Relaxed point defects in Hg2CdZnTe4 (R3m)

Each is one defect in a periodic cell, named by the atoms that it adds and removes. Nearby atoms may have rearranged, and its site needn't be the most stable one. Unless it was free, the lattice is the bulk crystal's, which may come from another functional.

Hg in place of one Te atom (Cd7Hg15Te27Zn7, charge -4), relaxed in r2SCAN+rVV10:
56
Lattice="-11.3279 3.9241 0 -2.2656 11.7723 0 -2.2656 -1.308 -14.8494" pbc="T T T"
Hg -13.529 10.583 -14.779
Hg -9.056 2.559 -14.732
Hg -11.478 6.515 -14.74
Hg -6.884 6.637 -14.73
Hg -8.925 10.357 -14.645
Hg -4.464 10.088 -13.685
Hg -3.776 0.514 -12.587
Te -4.433 3.397 -12.33
Te -11.145 6.311 -11.971
Te -13.647 10.447 -11.956
Te -9.234 2.784 -11.934
Te -6.966 6.278 -11.949
Te -8.859 10.759 -11.873
Hg -4.745 8.049 -11.739
Hg -12.117 3.464 -11.397
Hg -9.02 8.05 -11.306
Hg -11.344 11.849 -11.332
Hg -13.273 7.738 -11.016
Hg -6.762 3.381 -10.875
Hg -5.594 10.395 -10.424
Te -11.278 3.926 -8.305
Te -4.504 7.772 -8.306
Te -9.022 7.854 -8.291
Te -11.359 11.775 -8.295
Te -2.224 3.86 -8.163
Te -6.772 3.89 -8.087
Te -6.844 11.791 -8.111
Cd -13.636 13.1 -7.255
Cd -2.199 1.189 -7.166
Cd -9.107 5.256 -7.211
Cd -4.463 5.255 -7.179
Cd -6.724 9.11 -7.207
Cd -11.258 9.175 -7.245
Cd -9.142 13.013 -7.117
Te -9.025 5.224 -4.375
Te -6.801 9.124 -4.362
Te -11.307 9.189 -4.384
Te -13.587 13.121 -4.412
Te -2.238 1.317 -4.331
Te -4.505 5.225 -4.341
Te -9.043 13.063 -4.303
Zn -6.781 6.525 -3.551
Zn -11.271 6.591 -3.563
Zn -2.243 6.615 -3.624
Zn -4.494 2.612 -3.548
Zn -9.03 10.448 -3.538
Zn -4.554 10.441 -3.548
Zn -11.294 14.377 -3.525
Te -11.274 6.284 -0.989
Te -2.269 6.669 -1.031
Te -4.376 10.53 -0.958
Te -4.511 2.576 -0.927
Te -6.833 6.531 -0.95
Te -9.015 10.465 -0.908
Te -11.424 14.497 -0.937
Hg -2.103 3.966 -0.304

Hg in place of one Te atom (Cd7Hg15Te27Zn7, charge +1, atomic moments summing to 0.5 μB), relaxed in r2SCAN+rVV10:
56
Lattice="-11.3279 3.9241 0 -2.2656 11.7723 0 -2.2656 -1.308 -14.8494" pbc="T T T"
Hg -13.58 10.443 -14.803
Hg -4.508 10.482 -12.157
Te -9.082 2.512 -12.095
Te -11.477 6.668 -12.059
Te -9.062 10.399 -12.061
Te -4.48 2.408 -12.048
Te -6.783 6.421 -12.04
Te -13.739 10.627 -12.005
Hg -6.744 3.731 -11.034
Hg -11.032 4.145 -11.042
Hg -9.045 7.75 -11.041
Hg -13.794 7.991 -11.015
Hg -11.333 11.668 -10.975
Hg -4.734 7.898 -10.835
Hg -6.859 11.588 -10.839
Te -11.386 3.907 -8.279
Te -6.822 3.919 -8.232
Te -2.286 3.946 -8.216
Te -9.084 7.837 -8.223
Te -11.331 11.774 -8.191
Te -4.561 7.864 -8.077
Te -6.797 11.751 -8.082
Cd -2.253 1.345 -7.188
Cd -9.103 5.216 -7.234
Cd -4.555 5.195 -7.175
Cd -11.333 9.154 -7.199
Cd -13.574 13.094 -7.183
Cd -9.079 13.1 -7.181
Cd -6.858 9.126 -7.101
Te -2.257 1.313 -4.376
Te -9.065 5.234 -4.409
Te -4.539 5.232 -4.36
Te -11.334 9.173 -4.386
Te -13.597 13.087 -4.371
Te -9.051 13.086 -4.375
Te -6.804 9.161 -4.298
Zn -9.053 2.62 -3.678
Zn -11.316 6.556 -3.685
Zn -4.515 2.62 -3.626
Zn -6.797 6.532 -3.62
Zn -2.264 6.543 -3.625
Zn -9.075 10.484 -3.62
Zn -4.51 10.481 -3.605
Te -11.297 6.631 -1.053
Te -4.493 2.607 -0.999
Te -6.772 6.546 -0.985
Te -2.256 6.553 -0.99
Te -9.05 10.492 -0.981
Te -4.431 10.504 -0.953
Te -11.265 14.346 -1.048
Hg -6.758 3.922 -0.062
Hg -11.145 4.037 -0.108
Hg -2.249 3.948 -0.008
Hg -9.004 7.871 -0.01
Hg -4.511 7.883 0
Hg -6.736 11.758 -0.032

Hg in place of one Te atom (Cd7Hg15Te27Zn7, charge -1, atomic moments summing to 0.6 μB), loosely relaxed in r2SCAN+rVV10:
56
Lattice="-11.3279 3.9241 0 -2.2656 11.7723 0 -2.2656 -1.308 -14.8494" pbc="T T T"
Hg -11.265 6.502 -14.775
Hg -6.744 6.515 -14.721
Hg -13.609 10.47 -14.652
Hg -9.065 2.622 -14.623
Hg -4.566 2.581 -14.612
Hg -9.16 10.513 -14.583
Hg -14.934 14.242 -12.797
Te -11.472 6.875 -12.008
Te -4.359 2.098 -11.883
Te -9.265 2.781 -11.859
Te -6.862 6.277 -11.945
Te -13.93 10.789 -11.896
Te -8.846 10.697 -11.85
Hg -9.018 7.988 -11.168
Hg -13.954 8.09 -11.163
Hg -11.341 11.768 -11.25
Hg -6.641 3.475 -11.109
Hg -5.138 8.299 -11.008
Hg -11.859 4.321 -10.824
Hg -5.776 10.959 -10.788
Te -6.788 3.93 -8.251
Te -2.259 3.922 -8.27
Te -9.054 7.906 -8.266
Te -11.384 11.781 -8.305
Te -4.586 7.812 -8.166
Te -6.827 11.81 -8.183
Te -11.355 3.941 -8.059
Cd -9.017 5.309 -7.251
Cd -9.14 13.087 -7.259
Cd -4.504 5.181 -7.171
Cd -11.332 9.189 -7.235
Cd -13.629 13.024 -7.194
Cd -2.334 1.343 -7.121
Cd -6.799 9.207 -7.143
Te -9.069 5.235 -4.403
Te -11.334 9.178 -4.382
Te -9.025 13.062 -4.436
Te -2.284 1.31 -4.292
Te -4.538 5.23 -4.33
Te -6.832 9.144 -4.312
Te -13.624 13.067 -4.344
Zn -11.283 14.357 -3.758
Zn -4.533 2.628 -3.551
Zn -6.809 6.523 -3.581
Zn -11.317 6.563 -3.621
Zn -9.069 10.493 -3.558
Zn -2.255 6.539 -3.55
Zn -4.555 10.446 -3.545
Te -11.167 14.3 -1.149
Te -11.335 6.594 -0.995
Te -4.56 2.624 -0.914
Te -6.769 6.514 -0.949
Te -2.24 6.481 -0.907
Te -4.646 10.44 -0.902
Te -9.087 10.479 -0.91
Hg -11.271 3.851 -0.574

Hg in place of one Te atom (Cd7Hg15Te27Zn7, charge -3, atomic moments summing to 0.7 μB), relaxed in r2SCAN+rVV10:
56
Lattice="-11.3279 3.9241 0 -2.2656 11.7723 0 -2.2656 -1.308 -14.8494" pbc="T T T"
Hg -4.482 2.734 -14.684
Hg -6.867 6.531 -14.656
Hg -11.302 6.565 -14.656
Hg -8.97 2.53 -14.645
Hg -13.519 2.671 -14.631
Hg -9.017 10.392 -14.641
Hg -13.509 10.471 -14.63
Hg -6.272 11.323 -12.534
Hg -4.629 8.64 -12.396
Hg -12.041 3.455 -12.237
Te -4.455 2.433 -11.906
Te -9.152 2.801 -11.877
Te -11.266 6.355 -11.881
Te -6.647 6.556 -11.871
Te -13.799 10.551 -11.863
Te -9.053 10.551 -11.845
Hg -13.484 7.843 -11.132
Hg -9.026 7.835 -11.102
Hg -11.418 11.878 -11.133
Hg -6.696 3.86 -10.993
Hg -4.798 10.494 -10.106
Te -11.305 3.945 -8.34
Te -4.531 7.818 -8.295
Te -2.284 3.895 -8.207
Te -9.045 7.861 -8.182
Te -11.367 11.818 -8.205
Te -6.838 11.772 -8.202
Te -6.795 3.939 -8.116
Cd -11.339 9.18 -7.257
Cd -2.236 1.229 -7.195
Cd -9.133 5.229 -7.182
Cd -4.5 5.275 -7.161
Cd -6.728 9.152 -7.168
Cd -13.675 13.15 -7.209
Cd -9.072 13.068 -7.158
Te -11.334 9.17 -4.384
Te -13.593 13.08 -4.353
Te -2.259 1.305 -4.339
Te -9.056 5.228 -4.335
Te -4.525 5.225 -4.315
Te -6.818 9.134 -4.332
Te -9.059 13.077 -4.32
Zn -2.254 6.549 -3.557
Zn -11.316 6.56 -3.584
Zn -4.548 10.444 -3.575
Zn -9.068 10.459 -3.566
Zn -11.32 14.382 -3.563
Zn -4.509 2.614 -3.536
Zn -6.789 6.532 -3.546
Te -11.309 6.599 -0.976
Te -4.509 10.442 -0.976
Te -11.285 14.385 -0.953
Te -4.455 2.58 -0.907
Te -6.809 6.485 -0.922
Te -2.249 6.619 -0.929
Te -9.044 10.462 -0.933

Cd in place of one Te atom (Cd8Hg14Te27Zn7, charge +2), relaxed in r2SCAN+rVV10:
56
Lattice="-11.3279 3.9241 0 -2.2656 11.7723 0 -2.2656 -1.308 -14.8494" pbc="T T T"
Hg -6.758 6.477 -14.825
Hg -11.235 6.56 -14.811
Te -9.068 2.534 -12.073
Te -4.456 2.596 -12.079
Te -9.039 10.411 -12.057
Cd -4.541 10.486 -12.093
Te -13.55 10.575 -12.079
Te -6.775 6.471 -12.03
Te -11.412 6.622 -12.023
Hg -6.771 3.794 -11.002
Hg -11.058 4.091 -10.954
Hg -9.024 7.781 -10.98
Hg -13.649 7.996 -10.951
Hg -4.76 0.122 -10.9
Hg -4.52 7.64 -10.911
Hg -11.254 11.735 -10.893
Te -11.389 3.908 -8.214
Te -6.817 3.911 -8.213
Te -2.296 3.962 -8.177
Te -9.092 7.817 -8.192
Te -4.549 7.904 -8.171
Te -6.772 11.746 -8.164
Te -11.314 11.763 -8.136
Cd -2.272 1.358 -7.172
Cd -9.09 5.196 -7.201
Cd -4.574 5.254 -7.2
Cd -11.328 9.135 -7.162
Cd -6.857 9.128 -7.153
Cd -13.571 13.079 -7.167
Cd -9.038 13.088 -7.168
Te -2.258 1.307 -4.358
Te -9.076 5.226 -4.382
Te -4.547 5.233 -4.386
Te -11.33 9.153 -4.354
Te -6.803 9.158 -4.35
Te -13.602 13.086 -4.359
Te -9.071 13.075 -4.359
Zn -4.532 2.614 -3.679
Zn -6.8 6.532 -3.665
Zn -2.272 6.537 -3.668
Zn -11.316 6.545 -3.626
Zn -9.064 10.47 -3.627
Zn -4.525 10.468 -3.62
Zn -11.33 14.392 -3.636
Te -4.541 2.624 -1.036
Te -2.262 6.527 -1.028
Te -11.292 6.614 -0.97
Te -6.78 6.552 -1.019
Te -4.577 10.416 -0.956
Te -9.051 10.461 -0.99
Te -11.293 14.368 -0.982
Hg -11.333 3.945 -0.383
Hg -2.297 3.918 -0.046
Hg -6.765 3.966 -0.034
Hg -11.33 11.727 -0.044
Hg -6.806 11.819 -0.02

Cd in place of one Te atom (Cd8Hg14Te27Zn7, charge -2), loosely relaxed in r2SCAN+rVV10:
56
Lattice="-11.3279 3.9241 0 -2.2656 11.7723 0 -2.2656 -1.308 -14.8494" pbc="T T T"
Hg -6.785 6.65 -14.825
Hg -9.142 2.52 -14.702
Hg -4.484 2.632 -14.737
Hg -9.074 10.456 -14.656
Hg -13.579 10.626 -14.743
Hg -4.545 10.435 -14.467
Cd -14.653 13.687 -12.211
Te -7.061 6.163 -12.054
Te -11.464 7.054 -12.137
Te -4.42 2.119 -11.968
Te -9.406 2.746 -11.919
Te -8.742 10.707 -11.896
Te -13.887 10.805 -11.939
Hg -11.256 11.714 -11.328
Hg -13.971 8.047 -11.152
Hg -6.721 3.409 -11.139
Hg -12.265 4.563 -11.137
Hg -9.04 8.034 -11.096
Hg -5.567 8.259 -11.019
Hg -5.57 11.001 -10.7
Te -6.77 3.936 -8.28
Te -2.235 3.914 -8.268
Te -11.252 3.954 -8.274
Te -11.365 11.789 -8.342
Te -4.531 7.783 -8.22
Te -9.023 7.903 -8.23
Te -6.775 11.791 -8.184
Cd -13.613 13.113 -7.263
Cd -9.116 13.084 -7.301
Cd -2.185 1.272 -7.197
Cd -4.48 5.177 -7.173
Cd -9.028 5.272 -7.237
Cd -11.313 9.213 -7.248
Cd -6.719 9.174 -7.154
Te -9.002 13.056 -4.473
Te -2.262 1.319 -4.364
Te -9.047 5.236 -4.407
Te -11.326 9.175 -4.391
Te -13.598 13.06 -4.411
Te -4.528 5.22 -4.339
Te -6.816 9.14 -4.328
Zn -11.246 14.339 -3.753
Zn -4.511 2.619 -3.555
Zn -6.794 6.521 -3.56
Zn -2.253 6.544 -3.56
Zn -11.309 6.556 -3.622
Zn -9.059 10.493 -3.57
Zn -4.524 10.456 -3.614
Te -11.34 14.421 -1.169
Te -11.351 6.463 -1.001
Te -4.533 10.539 -0.988
Te -4.545 2.627 -0.926
Te -6.782 6.5 -0.949
Te -2.243 6.552 -0.92
Te -9.087 10.527 -0.942
Hg -9.085 7.819 -0.084

Cd in place of one Te atom (Cd8Hg14Te27Zn7, charge -4), relaxed in r2SCAN+rVV10:
56
Lattice="-11.3279 3.9241 0 -2.2656 11.7723 0 -2.2656 -1.308 -14.8494" pbc="T T T"
Hg -8.996 2.532 -14.696
Hg -11.328 6.5 -14.686
Hg -13.54 10.504 -14.68
Hg -9.006 10.466 -14.68
Hg -4.413 2.661 -14.635
Hg -6.872 6.632 -14.621
Hg -13.493 2.721 -14.426
Hg -4.557 8.5 -12.551
Cd -13.406 4.187 -12.066
Te -9.223 2.879 -11.959
Te -4.501 2.159 -11.893
Te -11.146 6.148 -11.909
Te -13.847 10.319 -11.891
Te -8.986 10.863 -11.917
Te -6.836 6.66 -11.839
Hg -6.647 3.903 -11.386
Hg -11.552 11.893 -11.37
Hg -13.458 7.627 -11.324
Hg -9.305 8.184 -11.337
Hg -6.131 10.214 -10.671
Hg -14.239 13.894 -10.638
Te -2.254 3.937 -8.285
Te -6.788 3.972 -8.306
Te -9.038 7.942 -8.288
Te -4.56 7.865 -8.341
Te -11.423 11.85 -8.312
Te -11.281 4.012 -8.181
Te -6.86 11.868 -8.147
Cd -4.507 5.282 -7.265
Cd -11.317 9.229 -7.307
Cd -2.256 1.323 -7.214
Cd -6.904 1.376 -7.237
Cd -8.996 5.333 -7.228
Cd -6.735 9.223 -7.218
Cd -13.703 13.138 -7.198
Te -2.287 1.352 -4.355
Te -9.046 5.279 -4.36
Te -4.541 5.259 -4.392
Te -11.354 9.239 -4.426
Te -6.826 9.185 -4.364
Te -9.085 13.108 -4.368
Te -13.62 13.098 -4.333
Zn -9.05 2.649 -3.577
Zn -4.546 2.66 -3.569
Zn -11.329 6.637 -3.644
Zn -6.78 6.579 -3.557
Zn -9.072 10.501 -3.562
Zn -4.569 10.494 -3.556
Zn -2.278 6.557 -3.526
Te -11.306 6.574 -1.057
Te -4.459 2.643 -0.958
Te -6.769 6.524 -0.952
Te -4.474 10.531 -0.956
Te -11.317 14.412 -0.975
Te -2.3 6.577 -0.888
Te -9.036 10.458 -0.922

Cd in place of one Te atom (Cd8Hg14Te27Zn7, charge +1, atomic moments summing to 0.5 μB), relaxed in r2SCAN+rVV10:
56
Lattice="-11.3279 3.9241 0 -2.2656 11.7723 0 -2.2656 -1.308 -14.8494" pbc="T T T"
Hg -6.78 6.576 -14.846
Hg -13.577 10.461 -14.816
Te -4.487 2.407 -12.052
Te -9.075 2.513 -12.103
Te -11.468 6.665 -12.058
Te -9.064 10.412 -12.054
Cd -4.496 10.513 -12.102
Te -6.759 6.427 -12.034
Te -13.736 10.616 -12.009
Hg -9.026 7.758 -11.052
Hg -6.745 3.739 -11.026
Hg -11.053 4.125 -11.049
Hg -13.788 7.976 -11.017
Hg -11.346 11.677 -10.97
Hg -4.713 7.962 -10.868
Hg -6.827 11.579 -10.854
Te -11.388 3.903 -8.279
Te -6.824 3.914 -8.225
Te -2.287 3.941 -8.217
Te -9.085 7.841 -8.231
Te -11.341 11.771 -8.188
Te -4.567 7.853 -8.099
Te -6.806 11.751 -8.091
Cd -2.261 1.338 -7.192
Cd -9.105 5.222 -7.238
Cd -4.555 5.192 -7.176
Cd -11.334 9.15 -7.199
Cd -13.592 13.087 -7.185
Cd -9.089 13.094 -7.177
Cd -6.853 9.124 -7.11
Te -2.259 1.311 -4.379
Te -9.065 5.234 -4.413
Te -4.539 5.23 -4.361
Te -11.334 9.171 -4.385
Te -13.6 13.084 -4.373
Te -9.052 13.085 -4.371
Te -6.803 9.159 -4.306
Zn -9.058 2.619 -3.683
Zn -11.317 6.553 -3.69
Zn -4.515 2.618 -3.624
Zn -6.797 6.532 -3.619
Zn -2.265 6.542 -3.623
Zn -9.074 10.482 -3.62
Zn -4.511 10.48 -3.606
Te -11.296 6.607 -1.058
Te -11.289 14.363 -1.053
Te -4.491 2.602 -0.997
Te -6.776 6.548 -0.983
Te -2.257 6.554 -0.987
Te -9.047 10.496 -0.98
Te -4.418 10.504 -0.955
Hg -6.764 3.914 -0.078
Hg -2.236 3.943 -0.021
Hg -11.153 4.034 0.001
Hg -9.019 7.872 -0.016
Hg -6.723 11.749 -0.028

Cd in place of one Te atom (Cd8Hg14Te27Zn7, charge -1, atomic moments summing to 0.6 μB), relaxed in r2SCAN+rVV10:
56
Lattice="-11.3279 3.9241 0 -2.2656 11.7723 0 -2.2656 -1.308 -14.8494" pbc="T T T"
Hg -11.292 6.572 -14.83
Hg -6.764 6.603 -14.799
Hg -13.61 10.533 -14.761
Hg -9.021 2.616 -14.71
Hg -4.513 2.623 -14.666
Hg -9.064 10.501 -14.655
Cd -14.915 13.616 -12.478
Te -6.949 6.249 -12.006
Te -11.511 6.853 -12.037
Te -13.887 10.802 -11.952
Te -4.376 2.119 -11.931
Te -9.245 2.804 -11.94
Te -8.876 10.661 -11.893
Hg -11.986 4.173 -11.185
Hg -11.319 11.846 -11.193
Hg -6.649 3.482 -11.096
Hg -13.924 8.023 -11.072
Hg -9.085 7.964 -11.144
Hg -5.876 10.773 -10.971
Hg -5.258 8.029 -10.736
Te -6.817 3.926 -8.256
Te -11.361 3.979 -8.295
Te -9.061 7.9 -8.257
Te -11.361 11.813 -8.287
Te -6.797 11.802 -8.323
Te -2.286 3.954 -8.228
Te -4.563 7.845 -8.022
Cd -9.086 5.276 -7.275
Cd -9.057 13.067 -7.268
Cd -2.303 1.293 -7.202
Cd -4.559 5.172 -7.151
Cd -11.331 9.212 -7.245
Cd -13.571 13.166 -7.213
Cd -6.843 9.269 -7.141
Te -2.264 1.324 -4.369
Te -9.061 5.259 -4.434
Te -11.32 9.199 -4.397
Te -13.596 13.093 -4.37
Te -9.016 13.079 -4.444
Te -4.539 5.238 -4.326
Te -6.815 9.186 -4.321
Zn -9.008 2.623 -3.744
Zn -11.314 6.574 -3.651
Zn -4.518 2.622 -3.575
Zn -2.25 6.548 -3.585
Zn -6.812 6.561 -3.604
Zn -9.062 10.512 -3.565
Zn -4.524 10.481 -3.572
Te -11.203 14.387 -1.141
Te -6.78 6.549 -0.972
Te -11.321 6.605 -1.028
Te -4.507 2.631 -0.943
Te -2.251 6.523 -0.939
Te -9.061 10.537 -0.93
Te -4.527 10.526 -0.933
Hg -11.209 3.991 -0.064

Cd in place of one Te atom (Cd8Hg14Te27Zn7, charge -3, atomic moments summing to 0.6 μB), relaxed in r2SCAN+rVV10:
56
Lattice="-11.3279 3.9241 0 -2.2656 11.7723 0 -2.2656 -1.308 -14.8494" pbc="T T T"
Hg -9.021 2.56 -14.708
Hg -4.461 2.638 -14.713
Hg -11.348 6.573 -14.741
Hg -6.843 6.561 -14.699
Hg -8.98 10.434 -14.661
Hg -13.539 10.495 -14.682
Hg -13.513 2.635 -14.608
Hg -4.786 8.803 -12.385
Cd -13.404 4.208 -12.324
Te -9.195 2.855 -11.95
Te -4.428 2.18 -11.947
Te -11.4 6.352 -11.948
Te -6.672 6.527 -11.913
Te -9.011 10.588 -11.887
Te -13.913 10.663 -11.92
Hg -13.662 7.942 -11.275
Hg -11.413 11.867 -11.295
Hg -6.673 3.778 -11.195
Hg -9.079 7.824 -11.213
Hg -6.174 10.492 -10.576
Hg -14.217 14.222 -10.622
Te -4.521 7.862 -8.386
Te -2.273 3.947 -8.291
Te -6.746 3.961 -8.255
Te -9.042 7.902 -8.258
Te -11.405 11.836 -8.3
Te -11.277 3.985 -8.083
Te -6.85 11.81 -8.05
Cd -11.333 9.214 -7.3
Cd -2.251 1.348 -7.199
Cd -8.985 5.301 -7.211
Cd -4.488 5.333 -7.224
Cd -6.703 9.116 -7.188
Cd -13.687 13.09 -7.156
Cd -9.166 13.13 -7.224
Te -2.276 1.334 -4.357
Te -4.526 5.239 -4.365
Te -9.034 5.252 -4.367
Te -6.833 9.137 -4.355
Te -11.337 9.211 -4.434
Te -9.062 13.094 -4.383
Te -13.61 13.081 -4.324
Zn -11.313 6.598 -3.684
Zn -9.048 2.628 -3.618
Zn -4.53 2.63 -3.563
Zn -6.78 6.538 -3.553
Zn -2.264 6.546 -3.552
Zn -9.074 10.487 -3.59
Zn -4.572 10.466 -3.612
Te -11.31 6.554 -1.083
Te -4.497 10.477 -1.004
Te -11.296 14.395 -1.016
Te -4.493 2.602 -0.94
Te -6.809 6.525 -0.939
Te -2.254 6.556 -0.923
Te -9.037 10.5 -0.948

Zn in place of one Te atom (Cd7Hg14Te27Zn8, charge +2), relaxed in r2SCAN+rVV10:
56
Lattice="-11.3279 3.9241 0 -2.2656 11.7723 0 -2.2656 -1.308 -14.8494" pbc="T T T"
Hg -11.229 6.581 -14.779
Zn -2.25 -0.465 -12.39
Te -9.143 2.491 -12.084
Te -4.496 2.657 -12.07
Te -9.009 10.45 -12.051
Te -13.558 10.584 -12.084
Te -6.819 6.459 -12.048
Te -11.362 6.654 -11.998
Hg -6.897 3.793 -11.027
Hg -11.185 4.043 -11.039
Hg -13.621 8.004 -10.968
Hg -4.685 0.147 -10.936
Hg -8.983 7.857 -10.931
Hg -11.254 11.698 -10.863
Hg -4.544 7.319 -10.762
Te -11.39 3.909 -8.264
Te -6.812 3.902 -8.226
Te -2.306 3.948 -8.184
Te -9.106 7.813 -8.158
Te -6.756 11.74 -8.19
Te -4.557 7.875 -8.096
Te -11.309 11.764 -8.115
Cd -2.256 1.341 -7.171
Cd -9.089 5.17 -7.212
Cd -4.575 5.217 -7.152
Cd -11.358 9.133 -7.155
Cd -13.568 13.104 -7.176
Cd -9.015 13.084 -7.171
Cd -6.876 9.141 -7.142
Te -2.26 1.313 -4.356
Te -9.074 5.231 -4.39
Te -4.549 5.227 -4.35
Te -13.597 13.091 -4.361
Te -9.066 13.085 -4.355
Te -11.328 9.16 -4.347
Te -6.793 9.17 -4.333
Zn -2.269 6.546 -3.664
Zn -9.066 2.63 -3.624
Zn -4.526 2.613 -3.638
Zn -11.315 6.548 -3.646
Zn -6.807 6.541 -3.639
Zn -9.06 10.48 -3.623
Zn -4.511 10.479 -3.608
Te -4.535 2.617 -1.004
Te -2.255 6.525 -1.026
Te -6.78 6.568 -1
Te -11.277 6.65 -0.99
Te -9.056 10.474 -0.985
Te -11.312 14.395 -0.975
Te -4.54 10.454 -0.938
Hg -11.316 3.999 -0.252
Hg -11.337 11.752 -0.06
Hg -2.286 3.914 -0.031
Hg -6.763 3.97 -0.044
Hg -4.471 7.816 -0.005
Hg -6.804 11.8 -0.016

Zn in place of one Te atom (Cd7Hg14Te27Zn8, charge -2), loosely relaxed in r2SCAN+rVV10:
56
Lattice="-11.3279 3.9241 0 -2.2656 11.7723 0 -2.2656 -1.308 -14.8494" pbc="T T T"
Hg -11.375 6.48 -14.779
Hg -6.765 6.57 -14.799
Hg -4.395 2.502 -14.732
Hg -9.085 2.589 -14.673
Hg -13.586 10.505 -14.735
Hg -9.036 10.46 -14.705
Hg -15.738 14.082 -14.718
Zn -4.171 10.423 -12.332
Te -6.934 6.258 -12.009
Te -11.422 6.823 -11.996
Te -13.932 10.802 -11.96
Te -4.338 2.121 -11.936
Te -9.33 2.821 -11.906
Te -8.863 10.742 -11.924
Hg -13.858 8.087 -11.254
Hg -11.369 11.831 -11.299
Hg -6.667 3.435 -11.235
Hg -9.033 8.041 -11.248
Hg -5.182 8.266 -11.172
Hg -12.007 4.182 -10.923
Hg -6.002 10.913 -10.552
Te -6.749 3.966 -8.332
Te -2.248 3.957 -8.309
Te -4.546 7.844 -8.263
Te -9.033 7.923 -8.313
Te -11.371 11.793 -8.336
Te -11.261 3.99 -8.12
Te -6.799 11.824 -8.028
Cd -6.906 1.382 -7.283
Cd -8.958 5.331 -7.251
Cd -11.307 9.195 -7.259
Cd -2.201 1.383 -7.161
Cd -4.485 5.23 -7.206
Cd -6.768 9.134 -7.151
Cd -13.617 13.092 -7.243
Te -9.01 13.071 -4.454
Te -4.523 5.23 -4.36
Te -9.035 5.256 -4.418
Te -11.323 9.19 -4.404
Te -13.598 13.063 -4.394
Te -2.253 1.33 -4.334
Te -6.832 9.131 -4.337
Zn -9.005 2.612 -3.757
Zn -6.783 6.525 -3.557
Zn -2.252 6.543 -3.553
Zn -11.289 6.587 -3.61
Zn -4.544 10.446 -3.631
Zn -9.07 10.494 -3.561
Zn -4.506 2.623 -3.545
Te -11.199 14.326 -1.168
Te -11.277 6.377 -1.015
Te -4.548 10.459 -1.027
Te -4.528 2.638 -0.919
Te -6.796 6.521 -0.946
Te -2.238 6.466 -0.917
Te -9.06 10.465 -0.924

Zn in place of one Te atom (Cd7Hg14Te27Zn8, charge -4), loosely relaxed in r2SCAN+rVV10:
56
Lattice="-11.3279 3.9241 0 -2.2656 11.7723 0 -2.2656 -1.308 -14.8494" pbc="T T T"
Hg -11.298 6.484 -14.753
Hg -13.575 10.491 -14.774
Hg -8.994 2.587 -14.717
Hg -4.423 2.568 -14.69
Hg -8.929 10.405 -14.722
Hg -13.392 2.633 -14.624
Hg -6.72 6.661 -14.643
Zn -4.757 10.339 -12.266
Te -9.341 2.776 -11.979
Te -11.14 6.066 -11.984
Te -13.83 10.254 -12.004
Te -8.992 10.773 -11.958
Te -4.639 2.532 -11.935
Te -6.682 6.858 -11.882
Hg -9.276 8.067 -11.609
Hg -11.54 11.781 -11.575
Hg -6.92 4.121 -11.516
Hg -13.374 7.566 -11.474
Hg -4.188 8.447 -10.743
Hg -6.257 11.553 -10.744
Hg -12.142 3.478 -10.622
Te -6.814 3.941 -8.376
Te -2.231 3.884 -8.386
Te -9.088 7.885 -8.422
Te -11.41 11.775 -8.425
Te -4.556 7.739 -7.95
Te -6.866 11.849 -7.957
Te -11.219 3.949 -7.896
Cd -6.879 9.139 -7.25
Cd -11.325 9.184 -7.336
Cd -9.258 13.147 -7.272
Cd -2.227 1.364 -7.166
Cd -4.503 5.023 -7.213
Cd -8.891 5.386 -7.184
Cd -13.564 13.019 -7.148
Te -11.346 9.217 -4.465
Te -4.534 5.188 -4.365
Te -6.864 9.124 -4.396
Te -9.067 13.067 -4.42
Te -2.277 1.336 -4.334
Te -9.039 5.26 -4.342
Te -13.608 13.069 -4.319
Zn -4.536 2.603 -3.559
Zn -6.773 6.529 -3.552
Zn -2.272 6.538 -3.56
Zn -11.327 6.633 -3.643
Zn -4.601 10.449 -3.639
Zn -9.069 10.477 -3.563
Zn -11.293 14.37 -3.642
Te -11.286 6.548 -1.062
Te -4.446 10.497 -1.063
Te -11.235 14.368 -1.062
Te -4.487 2.594 -0.957
Te -2.274 6.51 -0.955
Te -6.687 6.548 -0.945
Te -9.019 10.449 -0.933

Zn in place of one Te atom (Cd7Hg14Te27Zn8, charge +1, atomic moments summing to 0.6 μB), loosely relaxed in r2SCAN+rVV10:
56
Lattice="-11.3279 3.9241 0 -2.2656 11.7723 0 -2.2656 -1.308 -14.8494" pbc="T T T"
Hg -4.466 2.602 -14.815
Hg -9.014 10.441 -14.799
Hg -13.394 2.572 -14.669
Zn -2.138 -0.955 -12.179
Te -9.207 2.509 -12.114
Te -6.88 6.522 -12.089
Te -13.597 10.622 -12.106
Te -4.606 2.479 -12.009
Te -11.448 6.701 -12.047
Te -8.889 10.615 -11.996
Hg -6.916 3.828 -11.105
Hg -13.82 7.987 -11.095
Hg -11.15 4.141 -11.002
Hg -9.076 7.993 -11.036
Hg -4.6 7.469 -10.852
Hg -11.234 11.689 -10.918
Hg -6.384 11.606 -10.827
Te -6.842 3.96 -8.276
Te -2.316 3.969 -8.262
Te -11.422 3.933 -8.233
Te -9.127 7.848 -8.225
Te -11.361 11.768 -8.153
Te -4.614 7.913 -8.141
Te -6.857 11.792 -8.082
Cd -6.858 1.387 -7.175
Cd -2.318 1.379 -7.173
Cd -9.106 5.225 -7.228
Cd -4.569 5.235 -7.184
Cd -11.375 9.132 -7.164
Cd -13.613 13.098 -7.188
Cd -6.917 9.171 -7.115
Te -2.258 1.322 -4.362
Te -4.551 5.235 -4.367
Te -9.077 5.254 -4.407
Te -13.605 13.081 -4.371
Te -9.072 13.093 -4.365
Te -11.335 9.158 -4.347
Te -6.799 9.163 -4.31
Zn -9.064 2.648 -3.691
Zn -4.521 2.617 -3.625
Zn -11.313 6.549 -3.605
Zn -6.801 6.533 -3.614
Zn -2.262 6.533 -3.621
Zn -9.064 10.484 -3.622
Zn -4.507 10.485 -3.605
Te -11.272 14.385 -1.072
Te -4.475 2.595 -0.995
Te -11.309 6.495 -0.98
Te -2.267 6.516 -0.988
Te -6.785 6.564 -0.979
Te -9.02 10.478 -0.979
Te -4.429 10.553 -0.955
Hg -6.72 3.926 -0.097
Hg -4.494 7.926 -0.078
Hg -11.314 11.776 -0.103
Hg -9.066 7.848 -0.011
